Relaxed structures from a DFT study of interstitial H in a stack of amorphous SiO2 between TiN(001) electrodes with 1.7 more O per nm²

They can include metastable forms and reference structures, such as a clean host or a free molecule. Learned potentials proposed many of the starting structures, and made any amorphous part.

A periodic cell (HN65O92Si44Ti65), relaxed in r2SCAN:
267
Lattice="10.79 0 0 0 10.79 0 -0.142 -1.2255 29.3194" pbc="T T T"
N 3.232 2.696 0.04
N 4.899 5.167 0.022
N 2.391 6.888 0.021
Ti 4.439 7.316 0.043
N 4.003 9.333 0.038
N 8.243 10.181 0.049
N 1.548 0.216 0.105
Ti 3.621 0.567 0.086
N 5.74 1.029 0.108
Ti 7.825 1.385 0.119
N 9.925 1.863 0.093
Ti 9.582 3.956 0.086
N 0.775 4.351 0.051
Ti 2.813 4.769 0.15
N 9.031 6.038 0.138
N 6.577 7.705 0.1
N 10.68 8.523 0.126
Ti 1.196 2.287 0.191
Ti 8.635 8.126 0.205
Ti 10.287 10.609 0.214
N 3.661 0.622 2.144
N 7.804 1.468 2.145
Ti 3.306 2.694 2.148
N 5.34 3.115 2.103
N 9.457 3.946 2.143
N 2.832 4.785 2.138
Ti 4.946 5.178 2.111
N 6.982 5.598 2.108
N 0.33 6.44 2.145
N 4.472 7.256 2.139
N 1.987 8.931 2.143
Ti 4.042 9.34 2.147
N 6.135 9.755 2.141
Ti 1.593 0.159 2.197
Ti 5.732 1.039 2.153
Ti 9.874 1.899 2.199
N 1.18 2.289 2.16
Ti 0.719 4.4 2.184
Ti 9.04 5.991 2.183
Ti 2.404 6.912 2.151
Ti 6.526 7.657 2.179
N 8.632 8.096 2.186
Ti 10.752 8.487 2.208
Ti 8.195 10.19 2.193
N 10.287 10.588 2.19
Ti 7.384 3.535 2.261
Ti 3.666 0.629 4.231
N 4.973 5.144 4.187
Ti 6.964 5.618 4.244
N 2.331 6.908 4.218
N 1.587 0.207 4.29
N 5.722 1.034 4.267
Ti 7.795 1.427 4.289
N 9.883 1.874 4.312
Ti 1.188 2.281 4.313
N 3.247 2.705 4.263
Ti 5.297 3.108 4.302
N 7.398 3.535 4.276
Ti 9.483 3.961 4.253
N 0.757 4.374 4.294
Ti 2.833 4.791 4.256
N 9.047 6.02 4.299
Ti 0.328 6.447 4.291
Ti 4.466 7.253 4.29
N 6.54 7.683 4.296
Ti 8.627 8.098 4.309
N 10.712 8.502 4.293
N 4.064 9.338 4.284
Ti 6.143 9.751 4.297
N 8.212 10.161 4.296
Ti 10.285 10.566 4.292
Ti 1.988 8.941 4.359
H 3.668 6.018 5.373
Ti 9.871 1.885 6.341
N 10.291 -0.213 6.415
Ti 1.606 0.211 6.403
N 3.663 0.639 6.433
Ti 5.726 1.035 6.381
N 7.803 1.466 6.425
N 1.148 2.281 6.38
Ti 3.206 2.67 6.366
N 5.316 3.143 6.397
Ti 7.433 3.575 6.383
Ti 0.68 4.357 6.425
Ti 4.898 5.243 6.376
N 6.963 5.609 6.437
Ti 9.025 5.971 6.412
Ti 2.448 6.834 6.381
Ti 6.552 7.662 6.403
N 8.632 8.081 6.413
Ti 10.712 8.483 6.4
N 2.002 8.915 6.443
Ti 4.083 9.397 6.42
N 6.15 9.76 6.425
Ti 8.204 10.172 6.394
N 9.453 3.927 6.466
N 2.755 4.703 6.484
N 0.334 6.426 6.456
N 4.526 7.369 6.519
Ti 7.742 1.445 8.419
Ti 1.247 2.265 8.398
N 3.227 2.726 8.406
Ti 5.293 3.133 8.363
Ti 2.834 4.753 8.444
Ti 8.628 8.059 8.41
Ti 10.264 10.436 8.436
N 1.594 0.196 8.494
N 5.748 1.077 8.525
N 7.373 3.547 8.514
N 0.712 4.299 8.458
N 4.882 5.203 8.525
N 9.025 6.027 8.545
N 2.441 6.848 8.494
Ti 4.47 7.3 8.491
N 6.555 7.676 8.466
N 10.704 8.479 8.55
Ti 2.002 8.959 8.457
N 4.065 9.414 8.51
N 8.234 10.167 8.482
Ti 0.372 6.44 8.647
Ti 6.172 9.79 8.576
Ti 3.707 0.705 8.732
Ti 9.386 4.088 8.826
Ti 6.894 5.637 8.77
N 9.818 1.77 9.034
O 6.343 9.628 10.446
O 1.147 2.078 10.535
O 0.625 6.077 10.473
O 3.64 1.412 10.594
Si 10.42 1.451 10.605
O 6.818 5.832 10.634
O 10.491 -0.222 10.688
O 9.324 4.147 10.732
O 2.643 4.087 10.869
O 4.17 8.035 10.901
O 1.765 8.781 10.931
Si 2.604 2.442 11.244
Si 1.525 5.205 11.463
Si 5.447 8.937 11.53
Si 0.664 9.709 11.712
O 8.54 7.532 11.794
Si 2.837 7.86 11.832
O 9.852 2.014 12.006
Si 7.157 6.645 11.96
Si 9.876 3.661 12.164
O 2.464 6.336 12.16
O 0.572 4.303 12.409
O 6.101 7.769 12.418
O 4.916 10.081 12.542
O 1.403 0.032 12.561
O 10.689 8.709 12.677
O 2.512 2.282 12.872
Si 9.362 7.944 13.131
O 7.285 5.725 13.29
O 3.02 8.541 13.292
O 9.103 3.958 13.557
Si 2.027 0.975 13.71
Si 4.067 9.668 13.846
O 9.727 6.541 13.865
Si 8.606 5.375 14.146
O 8.57 8.926 14.157
O 3.271 0.178 14.383
O 0.897 1.228 14.834
O 5.036 9.033 14.955
O 8.32 5.422 15.738
Si 8.733 9.239 15.752
O 9.995 -0.526 15.98
Si 0.423 0.549 16.243
O 7.237 9.689 16.308
O 9.213 7.861 16.442
Si 5.663 9.177 16.433
O 1.834 0.07 16.924
Si 9.115 6.306 16.851
O 10.541 5.58 17.085
O 4.546 -0.682 17.208
O 10.538 1.658 17.188
O 5.696 7.72 17.165
Si 3.029 -0.55 17.843
O 2.4 8.761 18.116
O 8.409 6.324 18.298
O 1.887 6.082 18.359
Si 0.524 5.207 18.469
Si 10.548 2.193 18.707
O 0.58 3.598 18.655
Si 5.6 7.315 18.736
O 6.067 5.767 18.959
Si 2.531 7.426 19.006
O 3.295 0.351 19.18
O 8.999 2.271 19.227
O 4.093 7.236 19.279
O 6.311 8.581 19.512
O 0.549 1.137 19.645
O 6.907 0.519 19.737
O 10.457 5.701 19.765
Si 8.942 6.253 19.826
O 6.65 3.169 19.954
Si 7.69 1.911 20.139
Si 6.469 4.777 20.19
O 1.839 7.711 20.448
O 8.971 7.713 20.455
Si 6.373 9.918 20.459
O 7.937 5.295 20.663
Si 3.483 0.265 20.801
O 10.149 -0.84 20.922
O 2.464 5.174 20.947
O 4.856 -0.612 21.039
Si 0.513 0.292 21.028
O 2.016 -0.281 21.314
O 5.296 5.02 21.273
Si 9.022 8.932 21.492
Si 2.011 6.626 21.629
O 7.527 9.575 21.569
O 3.689 1.643 21.658
O 8.194 1.695 21.677
Si 3.827 5.17 21.896
O 0.021 1.29 22.203
O 0.707 6.657 22.528
O 3.432 6.663 22.491
Si 9.357 1.654 22.815
O 9.506 8.393 22.94
O 3.638 3.996 22.953
Si 3.685 2.396 23.105
O 9.141 5.822 23.173
O 9.507 3.157 23.381
Si 10.21 7.013 23.426
O 7.096 4.085 23.707
O 5.142 2.154 23.831
O 2.325 2.067 23.941
Si 8.674 4.45 23.884
O 9.039 0.559 23.997
Si 6.122 3.155 24.645
O -0.034 7.195 24.938
O 3.874 0.128 25.106
O 1.776 9.207 25.051
Si 1.438 2.174 25.294
O 9.065 4.714 25.423
Si 9.696 0.212 25.467
O 0.311 1.029 25.46
O 0.674 3.572 25.522
O 5.139 4.155 25.467
O 4.139 8.238 25.521
O 6.291 6.595 25.571
O 7.134 2.414 25.667
Si 3.218 9.531 25.678
Si 0.558 8.42 25.828
O 10.103 9.487 25.888
Si 10.216 4.155 26.394
Si 5.799 5.265 26.421
Si 5.293 7.576 26.418
O 2.496 1.963 26.521
O 8.616 0.617 26.625
Si 3.743 0.921 26.565
Si 7.961 2.086 27.02
O 3.238 -0.563 27.234
O 4.996 1.58 27.249
O 9.396 2.951 27.209
O 4.643 6.2 27.223
O 1.228 7.967 27.222
O 6.888 4.624 27.368
O -0.01 5.226 27.41
O 5.991 8.606 27.381
N 7.377 2.127 28.656
Ti 1.723 7.724 29.054
Ti 5.107 1.849 29.167
Ti 6.842 4.495 29.269
Ti 0.183 5.247 29.269
Ti 6.054 8.535 29.283

A periodic cell (HN65O92Si44Ti65), relaxed in r2SCAN:
267
Lattice="10.79 0 0 0 10.79 0 -0.142 -1.2255 29.3194" pbc="T T T"
N 3.232 2.694 0.039
N 4.891 5.168 0.014
N 2.393 6.886 0.023
Ti 4.425 7.312 0.034
N 3.999 9.331 0.033
N 8.244 10.181 0.043
N 1.547 0.214 0.103
Ti 3.623 0.571 0.086
N 5.74 1.032 0.107
Ti 7.825 1.391 0.116
N 9.925 1.863 0.092
Ti 9.576 3.959 0.08
N 0.776 4.349 0.051
N 9.043 6.036 0.126
N 6.579 7.711 0.092
N 10.682 8.519 0.124
Ti 1.193 2.281 0.191
Ti 2.819 4.761 0.151
Ti 8.643 8.123 0.195
Ti 10.287 10.604 0.211
N 3.66 0.622 2.141
N 5.337 3.121 2.114
N 9.458 3.944 2.14
N 2.83 4.778 2.133
Ti 4.926 5.184 2.118
N 6.98 5.599 2.067
N 0.338 6.436 2.145
N 4.469 7.259 2.122
N 1.99 8.925 2.146
Ti 4.038 9.337 2.143
N 6.133 9.758 2.132
Ti 1.593 0.154 2.196
Ti 5.733 1.044 2.152
N 7.802 1.466 2.15
Ti 9.868 1.896 2.199
N 1.181 2.283 2.158
Ti 3.309 2.694 2.152
Ti 7.381 3.524 2.249
Ti 0.717 4.392 2.18
Ti 9.054 5.993 2.174
Ti 2.408 6.9 2.16
Ti 6.516 7.667 2.164
N 8.635 8.098 2.171
Ti 10.761 8.486 2.208
Ti 8.197 10.193 2.184
N 10.29 10.584 2.188
Ti 6.978 5.66 4.103
Ti 3.663 0.633 4.224
N 1.587 0.198 4.289
N 5.721 1.037 4.272
Ti 7.794 1.43 4.288
N 9.884 1.865 4.31
Ti 1.185 2.274 4.303
N 3.248 2.701 4.263
Ti 5.299 3.134 4.316
N 7.396 3.549 4.292
Ti 9.472 3.958 4.253
N 0.746 4.365 4.284
Ti 2.826 4.773 4.25
N 4.908 5.203 4.265
N 9.046 6.015 4.292
Ti 0.327 6.439 4.287
N 2.397 6.858 4.277
Ti 4.48 7.254 4.274
N 6.546 7.689 4.275
Ti 8.624 8.087 4.307
N 10.715 8.489 4.29
N 4.062 9.343 4.276
Ti 6.141 9.74 4.28
N 8.21 10.155 4.292
Ti 10.289 10.553 4.286
Ti 1.994 8.932 4.353
H 6.54 4.935 5.835
Ti 9.876 1.869 6.339
N 10.293 -0.227 6.42
Ti 1.613 0.199 6.401
N 3.657 0.631 6.433
Ti 5.715 1.013 6.388
N 7.811 1.415 6.421
N 1.157 2.269 6.377
Ti 3.212 2.675 6.356
N 5.323 3.133 6.411
Ti 0.719 4.355 6.417
N 2.779 4.767 6.402
Ti 4.749 5.228 6.44
Ti 9.083 5.955 6.401
Ti 2.389 6.856 6.395
N 4.456 7.279 6.422
Ti 6.516 7.709 6.383
N 8.621 8.066 6.402
Ti 10.703 8.478 6.397
N 1.989 8.923 6.441
Ti 4.073 9.354 6.406
N 6.135 9.749 6.417
Ti 8.191 10.182 6.397
Ti 7.511 3.401 6.468
N 9.474 3.91 6.468
N 6.984 5.625 6.479
N 0.322 6.42 6.455
Ti 7.741 1.402 8.444
Ti 1.247 2.264 8.396
N 3.217 2.724 8.397
Ti 5.282 3.131 8.374
Ti 2.816 4.755 8.448
N 6.53 7.647 8.446
Ti 8.607 8.042 8.393
Ti 10.264 10.423 8.441
N 1.588 0.189 8.491
N 5.739 1.052 8.528
N 7.368 3.535 8.532
N 0.702 4.292 8.463
N 9.009 6.011 8.538
N 2.42 6.843 8.507
Ti 4.452 7.267 8.465
N 10.693 8.465 8.549
Ti 2 8.949 8.463
N 4.055 9.395 8.504
N 8.227 10.132 8.484
N 4.868 5.193 8.559
Ti 6.142 9.758 8.578
Ti 3.693 0.689 8.722
Ti 0.361 6.438 8.657
Ti 9.39 4.078 8.83
Ti 6.873 5.618 8.818
N 9.811 1.75 9.044
O 6.337 9.597 10.444
O 1.144 2.07 10.535
O 0.609 6.072 10.484
O 3.637 1.414 10.585
Si 10.419 1.44 10.613
O 10.489 -0.234 10.696
O 9.321 4.136 10.738
O 6.812 5.829 10.665
O 2.634 4.086 10.865
O 4.163 8.019 10.911
O 1.761 8.773 10.94
Si 2.602 2.439 11.241
Si 1.515 5.2 11.468
Si 5.435 8.923 11.534
Si 0.662 9.701 11.722
O 8.533 7.528 11.817
Si 2.831 7.85 11.842
O 9.852 2.005 12.015
Si 7.151 6.646 11.992
Si 9.872 3.652 12.17
O 2.451 6.328 12.172
O 0.569 4.293 12.417
O 6.089 7.767 12.439
O 4.906 10.078 12.536
O 1.4 0.028 12.567
O 10.69 8.701 12.69
O 2.513 2.278 12.869
Si 9.364 7.939 13.148
O 7.279 5.725 13.319
O 3.018 8.535 13.301
O 9.097 3.952 13.561
Si 2.027 0.974 13.711
Si 4.066 9.667 13.848
O 9.728 6.535 13.881
Si 8.607 5.368 14.162
O 8.572 8.925 14.17
O 3.271 0.178 14.384
O 0.897 1.23 14.835
O 5.042 9.041 14.955
O 8.327 5.412 15.754
Si 8.735 9.241 15.764
O 9.997 -0.526 15.989
Si 0.425 0.552 16.245
O 7.24 9.695 16.316
Si 5.666 9.182 16.434
O 9.21 7.86 16.453
O 1.836 0.074 16.925
Si 9.119 6.304 16.861
O 10.549 5.584 17.093
O 4.548 -0.678 17.209
O 10.54 1.665 17.188
O 5.698 7.723 17.165
Si 3.031 -0.547 17.843
O 2.403 8.764 18.115
O 8.413 6.32 18.308
O 1.893 6.084 18.366
Si 0.529 5.209 18.477
Si 10.549 2.195 18.708
O 0.584 3.6 18.66
Si 5.604 7.319 18.737
O 6.07 5.771 18.961
Si 2.535 7.431 19.008
O 3.296 0.355 19.18
O 9 2.275 19.226
O 4.098 7.243 19.282
O 6.316 8.585 19.511
O 0.548 1.135 19.643
O 6.909 0.521 19.733
O 10.462 5.703 19.774
Si 8.945 6.25 19.836
O 6.648 3.17 19.95
Si 7.69 1.914 20.136
Si 6.469 4.778 20.191
O 1.844 7.719 20.45
O 8.968 7.71 20.465
Si 6.376 9.922 20.458
O 7.938 5.29 20.669
Si 3.486 0.269 20.8
O 10.153 -0.844 20.921
O 4.858 -0.609 21.038
Si 0.515 0.292 21.027
O 2.465 5.181 20.95
O 2.019 -0.277 21.315
O 5.296 5.019 21.274
Si 9.023 8.935 21.495
Si 2.015 6.634 21.631
O 7.53 9.582 21.568
O 3.693 1.649 21.653
O 8.192 1.697 21.675
Si 3.828 5.174 21.898
O 0.019 1.29 22.2
O 0.712 6.671 22.531
O 3.437 6.669 22.493
Si 9.355 1.656 22.812
O 9.505 8.4 22.945
O 3.637 3.999 22.954
Si 3.687 2.399 23.1
O 9.146 5.826 23.168
O 9.508 3.161 23.374
Si 10.211 7.019 23.427
O 7.098 4.09 23.701
O 5.146 2.157 23.825
O 2.327 2.064 23.935
Si 8.677 4.455 23.879
O 9.037 0.562 23.994
Si 6.124 3.16 24.638
O -0.034 7.197 24.94
O 1.777 9.209 25.049
O 3.879 0.128 25.102
Si 1.44 2.173 25.287
O 9.069 4.718 25.417
Si 9.696 0.215 25.463
O 0.313 1.029 25.453
O 0.676 3.571 25.511
O 5.142 4.159 25.462
O 4.139 8.237 25.516
O 6.293 6.597 25.57
O 7.136 2.416 25.658
Si 3.22 9.531 25.675
Si 0.558 8.423 25.827
O 10.103 9.49 25.886
Si 10.22 4.155 26.387
Si 5.804 5.265 26.42
Si 5.292 7.576 26.415
O 2.497 1.964 26.515
O 8.616 0.621 26.621
Si 3.744 0.922 26.561
Si 7.961 2.091 27.013
O 3.239 -0.561 27.23
O 4.996 1.583 27.247
O 9.398 2.954 27.203
O 4.644 6.2 27.22
O 1.228 7.97 27.221
O 6.891 4.623 27.367
O 0.003 5.222 27.403
O 5.987 8.61 27.377
N 7.377 2.129 28.65
Ti 1.727 7.727 29.052
Ti 5.106 1.853 29.163
Ti 6.835 4.492 29.279
Ti 0.185 5.244 29.262
Ti 6.058 8.535 29.277

A periodic cell (HN65O92Si44Ti65), relaxed in r2SCAN:
267
Lattice="10.79 0 0 0 10.79 0 -0.142 -1.2255 29.3194" pbc="T T T"
N 3.234 2.686 0.037
N 0.781 4.342 0.048
N 4.895 5.161 0.014
N 2.398 6.879 0.025
Ti 4.431 7.304 0.038
N 4.004 9.324 0.035
N 8.248 10.171 0.041
N 1.551 0.205 0.103
Ti 3.628 0.561 0.085
N 5.743 1.023 0.106
Ti 7.83 1.377 0.111
N 9.929 1.855 0.088
Ti 9.583 3.953 0.077
Ti 2.822 4.756 0.149
N 9.047 6.029 0.126
N 6.583 7.702 0.098
N 10.686 8.511 0.126
Ti 1.197 2.272 0.188
Ti 8.645 8.113 0.198
Ti 10.292 10.594 0.211
N 3.663 0.613 2.14
Ti 5.736 1.029 2.148
N 7.807 1.455 2.141
Ti 3.309 2.688 2.148
N 5.338 3.109 2.105
N 9.464 3.937 2.135
N 2.833 4.773 2.132
Ti 4.928 5.178 2.117
N 6.985 5.589 2.067
N 0.343 6.431 2.145
N 4.477 7.25 2.13
N 1.994 8.918 2.148
Ti 4.042 9.327 2.148
N 6.138 9.747 2.135
Ti 1.596 0.148 2.196
Ti 9.874 1.889 2.193
N 1.184 2.276 2.156
Ti 7.383 3.512 2.233
Ti 0.725 4.388 2.177
Ti 9.061 5.989 2.174
Ti 2.412 6.893 2.164
Ti 6.525 7.657 2.172
N 8.639 8.09 2.177
Ti 10.766 8.48 2.21
Ti 8.203 10.183 2.186
N 10.295 10.577 2.188
Ti 7 5.58 4.099
Ti 3.663 0.626 4.223
Ti 9.482 3.954 4.247
Ti 2.829 4.77 4.249
N 1.589 0.196 4.288
N 5.721 1.035 4.266
Ti 7.796 1.434 4.286
N 9.884 1.865 4.306
Ti 1.182 2.272 4.301
N 3.245 2.693 4.259
Ti 5.294 3.128 4.303
N 7.396 3.528 4.269
N 0.75 4.363 4.282
N 4.915 5.183 4.262
N 9.051 6.011 4.292
Ti 0.332 6.438 4.288
N 2.407 6.853 4.281
Ti 4.496 7.248 4.285
N 6.559 7.666 4.294
Ti 8.619 8.084 4.313
N 10.718 8.488 4.293
N 4.07 9.336 4.28
Ti 6.141 9.743 4.277
N 8.212 10.159 4.292
Ti 10.294 10.555 4.287
Ti 2.002 8.928 4.355
H 6.346 6.022 5.828
Ti 9.866 1.888 6.336
N 10.295 -0.213 6.418
Ti 1.612 0.197 6.4
N 3.654 0.635 6.433
Ti 5.718 1.016 6.385
N 7.803 1.455 6.42
N 1.15 2.272 6.376
Ti 3.206 2.675 6.354
N 5.312 3.119 6.399
Ti 7.44 3.505 6.397
Ti 0.719 4.362 6.416
N 2.781 4.766 6.401
Ti 4.766 5.16 6.438
Ti 9.087 5.967 6.406
Ti 2.395 6.856 6.395
N 4.477 7.269 6.433
Ti 6.542 7.833 6.426
N 8.632 8.081 6.411
Ti 10.705 8.487 6.4
N 1.994 8.923 6.442
Ti 4.068 9.362 6.406
N 6.136 9.785 6.425
Ti 8.21 10.189 6.395
N 9.459 3.922 6.455
N 7.007 5.572 6.502
N 0.33 6.428 6.456
Ti 10.268 -0.351 8.44
Ti 7.742 1.437 8.426
Ti 1.242 2.273 8.393
N 3.213 2.727 8.396
Ti 5.282 3.133 8.375
Ti 2.823 4.759 8.447
Ti 8.616 8.059 8.406
N 1.59 0.198 8.492
N 5.741 1.069 8.529
N 7.366 3.549 8.512
N 0.701 4.3 8.457
N 9.015 6.025 8.54
N 2.429 6.846 8.506
Ti 4.462 7.27 8.457
N 6.537 7.674 8.462
Ti 2.004 8.954 8.464
N 4.059 9.403 8.504
N 8.229 10.164 8.485
N 4.871 5.194 8.558
N 10.699 8.478 8.552
Ti 6.147 9.788 8.6
Ti 3.688 0.697 8.723
Ti 0.365 6.444 8.653
Ti 9.386 4.088 8.823
Ti 6.878 5.629 8.806
N 9.812 1.769 9.037
O 1.141 2.082 10.533
O 0.613 6.081 10.48
O 6.332 9.629 10.46
O 3.634 1.422 10.586
Si 10.415 1.454 10.608
O 10.487 -0.219 10.691
O 9.317 4.147 10.731
O 6.81 5.844 10.657
O 2.635 4.094 10.867
O 4.16 8.039 10.92
O 1.756 8.783 10.941
Si 2.599 2.448 11.243
Si 1.516 5.209 11.467
Si 5.431 8.94 11.544
Si 0.658 9.714 11.719
O 8.532 7.54 11.81
Si 2.826 7.863 11.846
O 9.846 2.017 12.009
Si 7.149 6.658 11.984
Si 9.869 3.664 12.163
O 2.451 6.338 12.172
O 0.566 4.303 12.412
O 6.092 7.781 12.439
O 1.397 0.04 12.565
O 4.902 10.089 12.55
O 10.683 8.719 12.689
O 2.508 2.287 12.871
Si 9.359 7.95 13.145
O 7.278 5.736 13.312
O 3.007 8.547 13.306
O 9.094 3.963 13.556
Si 2.021 0.984 13.713
O 9.726 6.545 13.876
Si 4.056 9.675 13.857
Si 8.605 5.379 14.156
O 8.565 8.93 14.17
O 3.262 0.187 14.392
O 0.89 1.236 14.837
O 5.029 9.041 14.962
O 8.324 5.419 15.748
Si 8.729 9.244 15.764
O 9.991 -0.523 15.989
Si 0.419 0.554 16.247
O 7.233 9.696 16.317
Si 5.66 9.182 16.439
O 9.207 7.864 16.454
O 1.831 0.074 16.926
Si 9.116 6.307 16.86
O 10.544 5.586 17.092
O 4.543 -0.678 17.215
O 10.535 1.664 17.192
O 5.694 7.723 17.168
Si 3.025 -0.546 17.846
O 2.397 8.765 18.12
O 8.408 6.32 18.306
O 1.889 6.085 18.366
Si 0.525 5.21 18.476
Si 10.546 2.196 18.711
O 0.58 3.601 18.66
Si 5.6 7.318 18.74
O 6.065 5.77 18.964
Si 2.53 7.431 19.011
O 3.291 0.357 19.182
O 8.997 2.276 19.231
O 4.093 7.243 19.284
O 6.313 8.583 19.513
O 0.545 1.137 19.647
O 6.906 0.521 19.737
O 10.457 5.704 19.773
Si 8.941 6.252 19.834
O 6.646 3.17 19.956
Si 7.687 1.913 20.141
Si 6.467 4.778 20.195
O 1.84 7.716 20.453
O 8.966 7.712 20.462
Si 6.373 9.921 20.461
O 7.936 5.292 20.669
Si 3.483 0.268 20.801
O 10.15 -0.843 20.923
O 4.855 -0.611 21.038
Si 0.512 0.292 21.03
O 2.464 5.177 20.952
O 2.016 -0.277 21.317
O 5.295 5.021 21.279
Si 9.02 8.934 21.496
Si 2.012 6.63 21.633
O 7.527 9.58 21.571
O 3.692 1.648 21.654
O 8.19 1.694 21.679
Si 3.826 5.172 21.902
O 0.018 1.288 22.204
O 0.707 6.662 22.531
O 3.432 6.666 22.497
Si 9.354 1.653 22.816
O 9.504 8.396 22.945
O 3.637 3.996 22.958
Si 3.687 2.396 23.102
O 9.141 5.823 23.171
O 9.506 3.158 23.379
Si 10.208 7.015 23.428
O 7.096 4.087 23.706
O 5.145 2.152 23.827
O 2.328 2.059 23.936
Si 8.675 4.452 23.883
O 9.037 0.558 23.998
Si 6.123 3.154 24.643
O -0.036 7.193 24.94
O 1.778 9.202 25.049
O 3.879 0.121 25.102
Si 1.441 2.168 25.289
O 9.07 4.716 25.421
Si 9.697 0.21 25.467
O 0.313 1.024 25.457
O 0.677 3.566 25.513
O 5.141 4.151 25.468
O 4.141 8.23 25.518
O 6.293 6.588 25.571
O 7.137 2.41 25.661
Si 3.222 9.524 25.675
Si 0.559 8.417 25.829
O 10.105 9.485 25.89
Si 10.222 4.151 26.389
Si 5.805 5.258 26.424
Si 5.294 7.569 26.417
O 2.499 1.958 26.516
O 8.616 0.615 26.624
Si 3.746 0.916 26.561
Si 7.962 2.086 27.016
O 3.241 -0.568 27.23
O 4.998 1.575 27.246
O 9.399 2.948 27.203
O 4.646 6.194 27.224
O 1.231 7.963 27.221
O 6.894 4.617 27.369
O 0.007 5.217 27.404
O 5.991 8.601 27.379
N 7.38 2.122 28.655
Ti 1.732 7.72 29.052
Ti 5.108 1.845 29.163
Ti 6.84 4.483 29.28
Ti 0.189 5.24 29.263
Ti 6.061 8.523 29.28
